Relaxed structures: amorphous Si0.7Y0.3O1.59N0.18 on GaN

The learned potential PET-MAD made the insulator by melting and quenching. DFT then relaxed each cell, the stacks only partly.

A periodic stack with two interfaces, and hydrogen caps where the channel is cut (Ga120H18N129O75Si30Y13), relaxed in r2SCAN:
385
Lattice="9.5674 5.5237 0 -9.5674 5.5237 0 0 0 47.2295" pbc="T T T"
Ga -4.682 2.776 0.008
Ga -1.527 2.772 0.031
Ga 6.388 5.503 0.047
Ga 1.675 2.694 0.117
Ga -6.391 5.43 0.077
Ga -4.734 8.24 0.14
Ga 1.734 8.4 0.055
N 1.69 4.575 0.609
N -1.508 4.652 0.557
N 3.266 7.344 0.572
N 0.124 7.396 0.565
N -1.576 10.128 0.633
N -3.105 1.826 0.672
N 0.02 1.845 0.718
N -4.736 4.611 0.652
N 4.795 4.582 0.664
N -8.043 4.667 0.714
N -6.321 7.278 0.716
N -3.09 7.397 0.696
Ga -3.173 1.837 2.604
Ga -0.003 1.835 2.626
Ga -7.991 4.618 2.64
Ga -4.774 4.607 2.598
Ga -1.583 4.612 2.559
Ga 1.611 4.605 2.576
Ga 4.779 4.606 2.601
Ga -6.371 7.35 2.636
Ga -3.17 7.37 2.607
Ga 0.01 7.373 2.559
Ga 3.203 7.354 2.564
Ga -1.591 10.125 2.578
N 0 0 3.237
N -4.784 2.762 3.237
N -1.595 2.762 3.237
N 1.595 2.762 3.237
N 4.784 2.762 3.237
N -6.378 5.524 3.237
N -3.189 5.524 3.237
N 0 5.524 3.237
N 3.189 5.524 3.237
N 6.378 5.524 3.237
N -1.595 8.286 3.237
N 1.595 8.286 3.237
Ga 0 0 5.194
Ga -4.784 2.762 5.194
Ga -1.595 2.762 5.194
Ga 1.595 2.762 5.194
Ga 4.784 2.762 5.194
Ga -6.378 5.524 5.194
Ga -3.189 5.524 5.194
Ga 0 5.524 5.194
Ga 3.189 5.524 5.194
Ga 6.378 5.524 5.194
Ga -1.595 8.286 5.194
Ga 1.595 8.286 5.194
N -3.189 1.841 5.835
N 0 1.841 5.835
N 3.189 1.841 5.835
N -7.973 4.603 5.835
N -4.784 4.603 5.835
N -1.595 4.603 5.835
N 1.595 4.603 5.835
N 4.784 4.603 5.835
N 7.973 4.603 5.835
N -3.189 7.365 5.835
N 0 7.365 5.835
N 3.189 7.365 5.835
Ga -3.189 1.841 7.791
Ga 0 1.841 7.791
Ga 3.189 1.841 7.791
Ga -7.973 4.603 7.791
Ga -4.784 4.603 7.791
Ga -1.595 4.603 7.791
Ga 1.595 4.603 7.791
Ga 4.784 4.603 7.791
Ga 7.973 4.603 7.791
Ga -3.189 7.365 7.791
Ga 0 7.365 7.791
Ga 3.189 7.365 7.791
N 0 0 8.432
N -4.784 2.762 8.432
N -1.595 2.762 8.432
N 1.595 2.762 8.432
N 4.784 2.762 8.432
N -6.378 5.524 8.432
N -3.189 5.524 8.432
N 0 5.524 8.432
N 3.189 5.524 8.432
N 6.378 5.524 8.432
N -1.595 8.286 8.432
N 1.595 8.286 8.432
Ga 0 0 10.389
Ga -4.784 2.762 10.389
Ga -1.595 2.762 10.389
Ga 1.595 2.762 10.389
Ga 4.784 2.762 10.389
Ga -6.378 5.524 10.389
Ga -3.189 5.524 10.389
Ga 0 5.524 10.389
Ga 3.189 5.524 10.389
Ga 6.378 5.524 10.389
Ga -1.595 8.286 10.389
Ga 1.595 8.286 10.389
N -3.189 1.841 11.029
N 0 1.841 11.029
N 3.189 1.841 11.029
N -7.973 4.603 11.029
N -4.784 4.603 11.029
N -1.595 4.603 11.029
N 1.595 4.603 11.029
N 4.784 4.603 11.029
N 7.973 4.603 11.029
N -3.189 7.365 11.029
N 0 7.365 11.029
N 3.189 7.365 11.029
H -3.189 1.841 12.049
H 0 1.841 12.049
H 3.189 1.841 12.049
H -7.973 4.603 12.049
H -1.595 4.603 12.049
H 4.784 4.603 12.049
H -3.189 7.365 12.049
H 0 7.365 12.049
H 3.189 7.365 12.049
H -3.189 1.841 16.009
H 0 1.841 16.009
H 3.189 1.841 16.009
H -7.973 4.603 16.009
H -1.595 4.603 16.009
H 4.784 4.603 16.009
H -3.189 7.365 16.009
H 0 7.365 16.009
H 3.189 7.365 16.009
N -3.189 1.841 17.029
N 0 1.841 17.029
N 3.189 1.841 17.029
N -7.973 4.603 17.029
N -4.784 4.603 17.029
N -1.595 4.603 17.029
N 1.595 4.603 17.029
N 4.784 4.603 17.029
N 7.973 4.603 17.029
N -3.189 7.365 17.029
N 0 7.365 17.029
N 3.189 7.365 17.029
Ga 0 0 17.669
Ga -4.784 2.762 17.669
Ga -1.595 2.762 17.669
Ga 1.595 2.762 17.669
Ga 4.784 2.762 17.669
Ga -6.378 5.524 17.669
Ga -3.189 5.524 17.669
Ga 0 5.524 17.669
Ga 3.189 5.524 17.669
Ga 6.378 5.524 17.669
Ga -1.595 8.286 17.669
Ga 1.595 8.286 17.669
N 0 0 19.626
N -4.784 2.762 19.626
N -1.595 2.762 19.626
N 1.595 2.762 19.626
N 4.784 2.762 19.626
N -6.378 5.524 19.626
N -3.189 5.524 19.626
N 0 5.524 19.626
N 3.189 5.524 19.626
N 6.378 5.524 19.626
N -1.595 8.286 19.626
N 1.595 8.286 19.626
Ga -3.189 1.841 20.266
Ga 0 1.841 20.266
Ga 3.189 1.841 20.266
Ga -7.973 4.603 20.266
Ga -4.784 4.603 20.266
Ga -1.595 4.603 20.266
Ga 1.595 4.603 20.266
Ga 4.784 4.603 20.266
Ga 7.973 4.603 20.266
Ga -3.189 7.365 20.266
Ga 0 7.365 20.266
Ga 3.189 7.365 20.266
N -3.189 1.841 22.223
N 0 1.841 22.223
N 3.189 1.841 22.223
N -7.973 4.603 22.223
N -4.784 4.603 22.223
N -1.595 4.603 22.223
N 1.595 4.603 22.223
N 4.784 4.603 22.223
N 7.973 4.603 22.223
N -3.189 7.365 22.223
N 0 7.365 22.223
N 3.189 7.365 22.223
Ga 0 0 22.863
Ga -4.784 2.762 22.863
Ga -1.595 2.762 22.863
Ga 1.595 2.762 22.863
Ga 4.784 2.762 22.863
Ga -6.378 5.524 22.863
Ga -3.189 5.524 22.863
Ga 0 5.524 22.863
Ga 3.189 5.524 22.863
Ga 6.378 5.524 22.863
Ga -1.595 8.286 22.863
Ga 1.595 8.286 22.863
N 0 0 24.82
N -4.784 2.762 24.82
N -1.595 2.762 24.82
N 1.595 2.762 24.82
N 4.784 2.762 24.82
N -6.378 5.524 24.82
N -3.189 5.524 24.82
N 0 5.524 24.82
N 3.189 5.524 24.82
N 6.378 5.524 24.82
N -1.595 8.286 24.82
N 1.595 8.286 24.82
Ga 3.168 1.84 25.39
Ga 1.594 4.605 25.443
Ga 4.773 4.623 25.421
Ga -3.18 7.347 25.42
Ga -0.01 1.837 25.501
Ga -3.192 1.862 25.472
Ga -4.786 4.612 25.465
Ga -1.609 4.593 25.514
Ga 0.004 7.354 25.481
Ga 3.174 7.377 25.515
Ga -1.595 10.117 25.459
Ga 1.583 10.126 25.498
N 3.122 1.887 27.315
N 1.568 4.592 27.343
N -3.238 1.874 27.406
N -4.86 4.649 27.377
N 4.73 4.618 27.382
N -3.265 7.323 27.355
N -0.05 7.315 27.416
N -1.651 10.076 27.394
N -0.034 1.816 27.502
N -1.681 4.567 27.482
N 3.107 7.408 27.488
N 1.524 10.16 27.474
Ga 4.733 2.76 27.708
Ga 6.326 5.532 27.937
Ga 1.564 2.792 28.01
Ga -0.043 5.462 28.031
Ga -6.428 5.576 28.014
Ga -1.694 8.191 28.048
Ga -4.844 2.82 28.06
Ga 3.125 5.544 28.117
Ga 9.456 5.485 28.116
Ga -1.647 2.732 28.188
Ga -3.295 5.515 28.165
Ga 1.472 8.309 28.164
O 0.183 4.851 29.749
O -6.357 6.229 29.705
O -4.855 3.21 29.822
O 6.224 5.729 29.751
N 3.023 5.365 29.946
N -1.79 8.018 29.904
O 0.868 8.716 29.876
O -1.536 2.236 30.009
O 1.827 2.913 29.968
O 8.737 5.2 30.02
N -3.462 5.657 30.024
Si 1.635 4.604 30.46
Si -0.587 9.063 30.492
Si 7.494 6.332 30.651
Si 2.545 1.618 30.816
Si -4.361 4.391 30.826
Si -2.444 6.755 30.95
O 1.286 0.829 31.471
Y 4.724 5.522 31.47
O -3.265 3.766 31.83
O -5.723 4.685 31.77
O -1.305 6.035 31.844
O 3.542 2.328 31.878
O 1.347 4.779 32.032
O -3.453 7.496 31.976
Y -1.065 3.9 32.128
O -0.795 9.082 32.082
N 6.891 6.339 32.201
O 3.777 6.928 32.735
Si -4.68 7.984 32.88
Si 0.861 1.059 33.048
O 5.153 4.067 33.08
Si -6.609 4.468 33.141
Y 1.753 6.672 33.125
O 0.287 2.495 33.2
N 1.632 8.938 33.164
Y -4.069 2.664 33.532
Si 0.054 9.365 33.451
O 9.367 5.469 33.664
O -7.273 5.966 33.678
Y 6.926 5.056 34.117
O -2.133 3.733 34.225
O -5.488 4.206 34.272
O -4.747 7.263 34.29
O -0.927 8.726 34.589
O 5.683 6.569 34.906
O 0.905 6.471 35.197
O 0.103 3.803 35.647
Y -6.091 6.149 35.562
Si -1.512 3.81 35.688
O 2.216 2.17 36.233
Y -1.064 7.27 36.212
O -7.088 4.468 36.492
O -2.023 5.138 36.539
O -1.898 2.431 36.575
O 6.861 4.871 36.552
Si 1.705 6.225 36.602
O 3.027 7.217 36.559
Si 1.241 3.311 36.705
O 2.112 4.699 36.949
Y 5.513 6.761 36.987
Si 3.159 8.786 37.248
O -4.755 3.427 37.308
O 0.541 6.688 37.66
O -0.797 8.951 37.784
Si 7.687 4.642 37.904
O 0.338 2.793 38.004
Si -1.17 2.189 38.087
O 8.34 6.091 38.337
Y -3.333 4.734 38.475
O -3.347 7.057 38.453
O 4.559 6.098 38.786
N 2.492 8.588 38.774
O -2.19 2.97 39.022
O 6.683 4.141 39.112
Y 0.475 8.012 39.352
Si -3.166 8.154 39.614
O -5.21 4.583 40.195
O 2.262 5.778 40.188
Si 3.892 6.125 40.204
Si 3.236 8.945 40.196
O -1.724 7.78 40.435
O -2.563 5.284 40.493
O -4.253 8.096 40.848
O -0.001 6.11 40.914
O 3.925 7.624 40.905
O 1.838 9.31 41.106
O 0.921 3.603 41.189
O 4.405 4.992 41.226
Si -1.585 6.33 41.187
Si 1.287 5.176 41.312
O -8.019 6.41 41.488
Si 4.601 3.566 41.972
Y -4.131 4.992 42.026
Si 1.588 2.397 42.092
Si -8.44 4.929 42.068
O -0.421 10.165 42.25
O 3.103 2.92 42.294
O -1.938 6.228 42.739
O 1.637 5.485 42.88
O -2.965 3.478 43.219
O -4.832 6.515 43.309
O 0.527 2.297 43.356
N 5.482 3.938 43.373
O -5.476 3.508 43.505
O -7.723 4.751 43.534
O 5.242 6.641 43.513
Si -4.126 2.641 43.985
Y -1.76 9.896 43.97
Y -1.479 4.818 44.314
O 1.929 7.66 44.335
Si 2.654 9.119 44.291
Si 4.948 5.236 44.358
Si 1.923 6.009 44.406
Si -4.176 6.899 44.677
Si 0.269 1.876 44.907
N 3.371 5.432 45.132
O -0.31 0.374 45.303
O 0.562 5.585 45.277
O -0.923 2.907 45.442
N -3.12 5.814 45.354
O -1.327 8.449 45.356
O 6.196 5.281 45.457
O 1.673 2.119 45.627
O -3.995 2.789 45.559
O -4.917 7.946 45.589
O -6.756 3.999 45.86
Ga 3.278 5.47 47.079
Ga -1.528 8.293 47.132
Ga -0.046 0.047 47.218
Ga -3.153 5.589 47.209
Ga 0.163 5.554 47.192

A periodic stack with two interfaces, and hydrogen caps where the channel is cut (Ga120H18N129O75Si30Y13), relaxed in r2SCAN:
385
Lattice="9.5674 5.5237 0 -9.5674 5.5237 0 0 0 46.5403" pbc="T T T"
Ga 1.58 8.283 0.046
Ga 4.747 8.261 -0.001
Ga -6.391 5.506 0.091
Ga -3.243 5.492 0.059
Ga -0.035 5.614 0.052
Ga 6.47 5.566 0.051
Ga -1.637 2.747 0.276
N 4.788 4.658 0.531
N -0.035 1.801 0.593
N 3.125 1.84 0.625
N 1.551 4.618 0.61
N -3.278 7.368 0.551
N -1.559 10.051 0.636
N -7.983 4.62 0.673
N -4.828 4.572 0.698
N -1.615 4.601 0.655
N 3.161 7.358 0.679
N 6.354 7.374 0.729
N -0.064 7.455 0.652
Ga 4.781 4.611 2.538
Ga -3.194 7.383 2.532
Ga 0.011 1.821 2.593
Ga 3.187 1.841 2.578
Ga -4.793 4.595 2.616
Ga -1.596 4.615 2.627
Ga 1.593 4.61 2.569
Ga -0.015 7.396 2.573
Ga 3.183 7.363 2.593
Ga -1.576 10.101 2.561
Ga 1.592 10.126 2.597
Ga 6.362 7.36 2.65
N 0 0 3.237
N -4.784 2.762 3.237
N -1.595 2.762 3.237
N 1.595 2.762 3.237
N 4.784 2.762 3.237
N -6.378 5.524 3.237
N -3.189 5.524 3.237
N 0 5.524 3.237
N 3.189 5.524 3.237
N 6.378 5.524 3.237
N -1.595 8.286 3.237
N 1.595 8.286 3.237
Ga 0 0 5.194
Ga -4.784 2.762 5.194
Ga -1.595 2.762 5.194
Ga 1.595 2.762 5.194
Ga 4.784 2.762 5.194
Ga -6.378 5.524 5.194
Ga -3.189 5.524 5.194
Ga 0 5.524 5.194
Ga 3.189 5.524 5.194
Ga 6.378 5.524 5.194
Ga -1.595 8.286 5.194
Ga 1.595 8.286 5.194
N -3.189 1.841 5.835
N 0 1.841 5.835
N 3.189 1.841 5.835
N -7.973 4.603 5.835
N -4.784 4.603 5.835
N -1.595 4.603 5.835
N 1.595 4.603 5.835
N 4.784 4.603 5.835
N 7.973 4.603 5.835
N -3.189 7.365 5.835
N 0 7.365 5.835
N 3.189 7.365 5.835
Ga -3.189 1.841 7.792
Ga 0 1.841 7.792
Ga 3.189 1.841 7.792
Ga -7.973 4.603 7.792
Ga -4.784 4.603 7.792
Ga -1.595 4.603 7.792
Ga 1.595 4.603 7.792
Ga 4.784 4.603 7.792
Ga 7.973 4.603 7.792
Ga -3.189 7.365 7.792
Ga 0 7.365 7.792
Ga 3.189 7.365 7.792
N 0 0 8.432
N -4.784 2.762 8.432
N -1.595 2.762 8.432
N 1.595 2.762 8.432
N 4.784 2.762 8.432
N -6.378 5.524 8.432
N -3.189 5.524 8.432
N 0 5.524 8.432
N 3.189 5.524 8.432
N 6.378 5.524 8.432
N -1.595 8.286 8.432
N 1.595 8.286 8.432
Ga 0 0 10.389
Ga -4.784 2.762 10.389
Ga -1.595 2.762 10.389
Ga 1.595 2.762 10.389
Ga 4.784 2.762 10.389
Ga -6.378 5.524 10.389
Ga -3.189 5.524 10.389
Ga 0 5.524 10.389
Ga 3.189 5.524 10.389
Ga 6.378 5.524 10.389
Ga -1.595 8.286 10.389
Ga 1.595 8.286 10.389
N -3.189 1.841 11.029
N 0 1.841 11.029
N 3.189 1.841 11.029
N -7.973 4.603 11.029
N -4.784 4.603 11.029
N -1.595 4.603 11.029
N 1.595 4.603 11.029
N 4.784 4.603 11.029
N 7.973 4.603 11.029
N -3.189 7.365 11.029
N 0 7.365 11.029
N 3.189 7.365 11.029
H -3.189 1.841 12.049
H 0 1.841 12.049
H 3.189 1.841 12.049
H -7.973 4.603 12.049
H -1.595 4.603 12.049
H 4.784 4.603 12.049
H -3.189 7.365 12.049
H 0 7.365 12.049
H 3.189 7.365 12.049
H -3.189 1.841 16.009
H 0 1.841 16.009
H 3.189 1.841 16.009
H -7.973 4.603 16.009
H -1.595 4.603 16.009
H 4.784 4.603 16.009
H -3.189 7.365 16.009
H 0 7.365 16.009
H 3.189 7.365 16.009
N -3.189 1.841 17.029
N 0 1.841 17.029
N 3.189 1.841 17.029
N -7.973 4.603 17.029
N -4.784 4.603 17.029
N -1.595 4.603 17.029
N 1.595 4.603 17.029
N 4.784 4.603 17.029
N 7.973 4.603 17.029
N -3.189 7.365 17.029
N 0 7.365 17.029
N 3.189 7.365 17.029
Ga 0 0 17.669
Ga -4.784 2.762 17.669
Ga -1.595 2.762 17.669
Ga 1.595 2.762 17.669
Ga 4.784 2.762 17.669
Ga -6.378 5.524 17.669
Ga -3.189 5.524 17.669
Ga 0 5.524 17.669
Ga 3.189 5.524 17.669
Ga 6.378 5.524 17.669
Ga -1.595 8.286 17.669
Ga 1.595 8.286 17.669
N 0 0 19.626
N -4.784 2.762 19.626
N -1.595 2.762 19.626
N 1.595 2.762 19.626
N 4.784 2.762 19.626
N -6.378 5.524 19.626
N -3.189 5.524 19.626
N 0 5.524 19.626
N 3.189 5.524 19.626
N 6.378 5.524 19.626
N -1.595 8.286 19.626
N 1.595 8.286 19.626
Ga -3.189 1.841 20.266
Ga 0 1.841 20.266
Ga 3.189 1.841 20.266
Ga -7.973 4.603 20.266
Ga -4.784 4.603 20.266
Ga -1.595 4.603 20.266
Ga 1.595 4.603 20.266
Ga 4.784 4.603 20.266
Ga 7.973 4.603 20.266
Ga -3.189 7.365 20.266
Ga 0 7.365 20.266
Ga 3.189 7.365 20.266
N -3.189 1.841 22.223
N 0 1.841 22.223
N 3.189 1.841 22.223
N -7.973 4.603 22.223
N -4.784 4.603 22.223
N -1.595 4.603 22.223
N 1.595 4.603 22.223
N 4.784 4.603 22.223
N 7.973 4.603 22.223
N -3.189 7.365 22.223
N 0 7.365 22.223
N 3.189 7.365 22.223
Ga 0 0 22.863
Ga -4.784 2.762 22.863
Ga -1.595 2.762 22.863
Ga 1.595 2.762 22.863
Ga 4.784 2.762 22.863
Ga -6.378 5.524 22.863
Ga -3.189 5.524 22.863
Ga 0 5.524 22.863
Ga 3.189 5.524 22.863
Ga 6.378 5.524 22.863
Ga -1.595 8.286 22.863
Ga 1.595 8.286 22.863
N 0 0 24.82
N -4.784 2.762 24.82
N -1.595 2.762 24.82
N 1.595 2.762 24.82
N 4.784 2.762 24.82
N -6.378 5.524 24.82
N -3.189 5.524 24.82
N 0 5.524 24.82
N 3.189 5.524 24.82
N 6.378 5.524 24.82
N -1.595 8.286 24.82
N 1.595 8.286 24.82
Ga -3.164 1.828 25.425
Ga 1.589 4.595 25.435
Ga -3.204 7.383 25.441
Ga -0.004 7.372 25.433
Ga 3.187 7.364 25.406
Ga 0.018 1.826 25.49
Ga -4.774 4.641 25.464
Ga -1.572 4.599 25.506
Ga 4.769 4.612 25.504
Ga -6.378 7.361 25.485
Ga -1.593 10.119 25.485
Ga 1.598 10.119 25.535
N 1.588 4.587 27.344
N -3.124 1.834 27.381
N 0.069 1.776 27.42
N -6.368 7.326 27.412
N -3.264 7.428 27.373
N -0.013 7.408 27.364
N 3.29 7.424 27.353
N -1.633 10.071 27.424
N -1.485 4.609 27.526
N -4.649 4.67 27.483
N 4.698 4.671 27.489
N 1.653 10.041 27.522
Ga -4.68 2.81 27.718
Ga 1.626 2.749 28.038
Ga -1.628 8.217 28.02
Ga -1.497 2.716 28.082
Ga 4.716 2.792 28.098
Ga 6.358 5.505 28.054
Ga 0.152 5.631 28.097
Ga 3.047 5.616 28.065
Ga -3.018 5.654 28.059
Ga 1.634 8.151 28.074
Ga -6.333 5.519 28.202
Ga 0.03 10.958 28.191
O 1.72 6.531 29.282
O -1.843 6.726 29.444
O -1.517 2.301 29.829
O 1.917 3.189 29.779
O 4.628 2.989 29.913
O 6.466 5.694 29.887
O -6.094 5.476 29.954
N -0.335 10.763 29.976
Si 7.981 6.311 30.423
Si 3.234 3.365 30.679
Si -1.449 6.494 31.049
O -1.002 4.93 31.149
O 3.451 4.891 31.219
O -0.153 7.353 31.439
Y 2.162 6.8 31.812
O 2.012 8.944 31.762
Y 5.656 5.189 31.93
Y -6.683 5.367 31.944
Y -0.105 9.568 31.94
O 3.075 2.351 31.976
O -2.781 6.706 31.982
N 7.748 6.253 32.094
O -2.89 3.528 32.197
O -2.24 9.186 32.191
O 4.691 7.185 32.343
Si -1.371 4.042 32.462
O -0.194 2.875 32.616
O -8.758 5.964 32.782
Si -0.55 1.293 33.001
Si -4.077 2.847 33.09
Si -2.822 7.966 33.059
O 5.219 3.19 33.234
O -5.158 4.041 33.442
Si 3.76 2.477 33.476
O -5.357 6.448 33.684
O 1.933 5.971 33.798
O -1.152 4.784 33.873
O -3.381 2.472 34.487
O 2.815 3.101 34.542
N -2.085 7.567 34.476
O -0.963 1.436 34.591
Si -5.425 5.119 34.687
O 0.25 9.021 34.658
Y 0.643 3.522 34.894
N -7.028 5.008 35.106
Si 2.441 6.193 35.319
Si -2.189 2.064 35.528
O 4.091 6.134 35.456
Si -0.978 8.318 35.467
Y -2.126 5.617 35.718
Si 1.566 9.233 35.744
O -4.282 5.206 35.794
O 2.216 7.744 35.787
O 1.755 4.992 36.237
O 1.183 1.871 36.336
N -1.455 3.396 36.272
O 6.59 6.455 36.421
O -0.319 7.078 36.445
Si -7.708 5.892 36.57
O -1.688 9.267 36.581
Si 5.002 6.284 36.786
N 1.111 10.034 37.139
O -6.415 6.47 37.402
O -2.989 7.162 37.409
O 4.631 4.837 37.522
Y 2.547 3.097 37.611
O 4.613 7.432 37.847
Si -2.119 8.44 37.904
Si -1.542 3.744 37.958
O -0.783 5.252 38.043
Si 0.003 6.709 38.125
Y -4.521 5.869 38.191
N -3.147 3.907 38.45
O -0.552 2.693 38.685
O 4.437 2.663 38.831
O -0.941 7.851 38.835
O 6.724 4.013 38.886
Si 5.089 4.141 38.912
O 1.363 6.838 38.957
Si -4.06 2.597 39.085
O 1.876 2.651 39.666
O 6.33 6.971 39.866
Si 0.318 2.315 39.988
N -5.203 3.298 40.216
O 4.671 4.71 40.322
O -4.734 6.008 40.439
O -0.014 0.852 40.585
Y 2.236 8.118 40.667
Y 6.99 5.229 40.937
Si -4.384 4.551 41.035
Y 4.015 2.566 41.142
O -0.168 3.348 41.192
O -2.765 4.301 41.231
O -3.356 8.617 41.738
Si -1.572 3.528 42
O 3.157 6.842 42.214
O 1.793 9.768 42.417
O -2.01 2.064 42.503
O -4.86 4.365 42.623
Y 0.199 1.047 42.748
O 2.456 1.76 42.66
O 2.729 4.216 42.718
O 8.335 4.9 42.708
O -1.708 6.828 42.681
O 0.81 6.089 42.766
Y 5.242 7.479 42.89
O 5.871 5.412 42.982
O -4.386 6.866 43.138
Si -2.965 7.779 43.059
Si 2.368 5.772 43.157
O -1.126 4.357 43.311
Si -0.651 5.894 43.454
Si 2.586 2.936 43.783
Si 7.148 4.839 43.833
Si -4.736 5.431 43.846
Si 1.879 9.88 44.011
N -2.578 8.75 44.472
O -6.234 5.228 44.609
O -8.818 5.403 44.648
O 1.211 2.849 44.658
O 2.682 5.809 44.717
O 3.855 2.969 44.766
O -3.519 5.223 44.831
O 4.967 8.013 44.801
O 1.799 8.498 44.787
O 7.431 5.922 45.022
O -0.648 6.255 45.001
Ga -1.725 8.272 46.256
Ga 4.686 2.811 46.41
Ga -0.009 10.994 46.436
Ga 1.53 2.779 46.5
Ga 3.143 5.574 46.46
